Relaxed structures: LaF2I

Biaxial strain was applied to LaF2I in the (0001) plane. Positive strain is tensile. Indices refer to the conventional cell of the ordered crystal (R-3m). The atoms and the rest of the lattice relaxed, so that the only stress is the imposed one.

LaF2I (R-3m), relaxed in r2SCAN+D3(BJ) (VASP):
{"group": "R-3m", "cell": {"a": 4.208, "c": 34.544}, "sites": [["F", "6c", 0, 0, 0.1857], ["F", "6c", 0, 0, 0.4544], ["I", "6c", 0, 0, 0.2836], ["La", "6c", 0, 0, 0.1158]]}

LaF2I (R-3m), relaxed in rev-vdW-DF2 (Quantum ESPRESSO):
{"group": "R-3m", "cell": {"a": 4.222, "c": 34.666}, "sites": [["F", "6c", 0, 0, 0.1857], ["F", "6c", 0, 0, 0.4541], ["I", "6c", 0, 0, 0.2835], ["La", "6c", 0, 0, 0.1158]]}

LaF2I (R-3m), relaxed in HSE06+D3 (VASP):
{"group": "R-3m", "cell": {"a": 4.211, "c": 35.105}, "sites": [["F", "6c", 0, 0, 0.1851], ["F", "6c", 0, 0, 0.4544], ["I", "6c", 0, 0, 0.2817], ["La", "6c", 0, 0, 0.1164]]}

LaF2I (R-3m), -3% biaxial strain in the (0001) plane, relaxed in r2SCAN+D3(BJ) (VASP):
{"group": "R-3m", "cell": {"a": 4.081, "c": 35.065}, "sites": [["F", "6c", 0, 0, 0.1858], ["F", "6c", 0, 0, 0.4542], ["I", "6c", 0, 0, 0.2841], ["La", "6c", 0, 0, 0.1155]]}

LaF2I (R-3m), -3% biaxial strain in the (0001) plane, relaxed in rev-vdW-DF2 (Quantum ESPRESSO):
{"group": "R-3m", "cell": {"a": 4.095, "c": 35.216}, "sites": [["F", "6c", 0, 0, 0.1858], ["F", "6c", 0, 0, 0.4539], ["I", "6c", 0, 0, 0.2838], ["La", "6c", 0, 0, 0.1155]]}

LaF2I (R-3m), -3% biaxial strain in the (0001) plane, relaxed in HSE06+D3 (VASP):
{"group": "R-3m", "cell": {"a": 4.082, "c": 35.59}, "sites": [["F", "6c", 0, 0, 0.1854], ["F", "6c", 0, 0, 0.4542], ["I", "6c", 0, 0, 0.2823], ["La", "6c", 0, 0, 0.1161]]}

LaF2I (R-3m), -1.5% biaxial strain in the (0001) plane, relaxed in r2SCAN+D3(BJ) (VASP):
{"group": "R-3m", "cell": {"a": 4.145, "c": 34.805}, "sites": [["F", "6c", 0, 0, 0.1858], ["F", "6c", 0, 0, 0.4543], ["I", "6c", 0, 0, 0.2838], ["La", "6c", 0, 0, 0.1157]]}

LaF2I (R-3m), -1.5% biaxial strain in the (0001) plane, relaxed in rev-vdW-DF2 (Quantum ESPRESSO):
{"group": "R-3m", "cell": {"a": 4.159, "c": 34.939}, "sites": [["F", "6c", 0, 0, 0.1858], ["F", "6c", 0, 0, 0.454], ["I", "6c", 0, 0, 0.2836], ["La", "6c", 0, 0, 0.1157]]}

LaF2I (R-3m), -1.5% biaxial strain in the (0001) plane, relaxed in HSE06+D3 (VASP):
{"group": "R-3m", "cell": {"a": 4.145, "c": 35.401}, "sites": [["F", "6c", 0, 0, 0.1853], ["F", "6c", 0, 0, 0.4544], ["I", "6c", 0, 0, 0.2819], ["La", "6c", 0, 0, 0.1164]]}

LaF2I (R-3m), +1.5% biaxial strain in the (0001) plane, relaxed in r2SCAN+D3(BJ) (VASP):
{"group": "R-3m", "cell": {"a": 4.271, "c": 34.292}, "sites": [["F", "6c", 0, 0, 0.1856], ["F", "6c", 0, 0, 0.4544], ["I", "6c", 0, 0, 0.2834], ["La", "6c", 0, 0, 0.1158]]}

LaF2I (R-3m), +1.5% biaxial strain in the (0001) plane, relaxed in rev-vdW-DF2 (Quantum ESPRESSO):
{"group": "R-3m", "cell": {"a": 4.285, "c": 34.4}, "sites": [["F", "6c", 0, 0, 0.1856], ["F", "6c", 0, 0, 0.4541], ["I", "6c", 0, 0, 0.2833], ["La", "6c", 0, 0, 0.1158]]}

LaF2I (R-3m), +1.5% biaxial strain in the (0001) plane, relaxed in HSE06+D3 (VASP):
{"group": "R-3m", "cell": {"a": 4.272, "c": 34.51}, "sites": [["F", "6c", 0, 0, 0.1851], ["F", "6c", 0, 0, 0.454], ["I", "6c", 0, 0, 0.2825], ["La", "6c", 0, 0, 0.116]]}

LaF2I (R-3m), +3% biaxial strain in the (0001) plane, relaxed in r2SCAN+D3(BJ) (VASP):
{"group": "R-3m", "cell": {"a": 4.334, "c": 34.022}, "sites": [["F", "6c", 0, 0, 0.1854], ["F", "6c", 0, 0, 0.4543], ["I", "6c", 0, 0, 0.2833], ["La", "6c", 0, 0, 0.1158]]}

LaF2I (R-3m), +3% biaxial strain in the (0001) plane, relaxed in rev-vdW-DF2 (Quantum ESPRESSO):
{"group": "R-3m", "cell": {"a": 4.349, "c": 34.14}, "sites": [["F", "6c", 0, 0, 0.1854], ["F", "6c", 0, 0, 0.454], ["I", "6c", 0, 0, 0.2832], ["La", "6c", 0, 0, 0.1158]]}

LaF2I (R-3m), +3% biaxial strain in the (0001) plane, relaxed in HSE06+D3 (VASP):
{"group": "R-3m", "cell": {"a": 4.335, "c": 34.541}, "sites": [["F", "6c", 0, 0, 0.1846], ["F", "6c", 0, 0, 0.4542], ["I", "6c", 0, 0, 0.2815], ["La", "6c", 0, 0, 0.1163]]}

LaF2I (R-3m), +3% biaxial strain in the (0001) plane, other dimensions held, relaxed in r2SCAN+D3(BJ) (VASP):
{"group": "R-3m", "cell": {"a": 4.334, "c": 34.545}, "sites": [["F", "6c", 0, 0, 0.1851], ["F", "6c", 0, 0, 0.4548], ["I", "6c", 0, 0, 0.2818], ["La", "6c", 0, 0, 0.1165]]}

LaF2I (R-3m), +3% biaxial strain in the (0001) plane, other dimensions held, relaxed in rev-vdW-DF2 (Quantum ESPRESSO):
{"group": "R-3m", "cell": {"a": 4.349, "c": 34.668}, "sites": [["F", "6c", 0, 0, 0.1851], ["F", "6c", 0, 0, 0.4546], ["I", "6c", 0, 0, 0.2817], ["La", "6c", 0, 0, 0.1164]]}
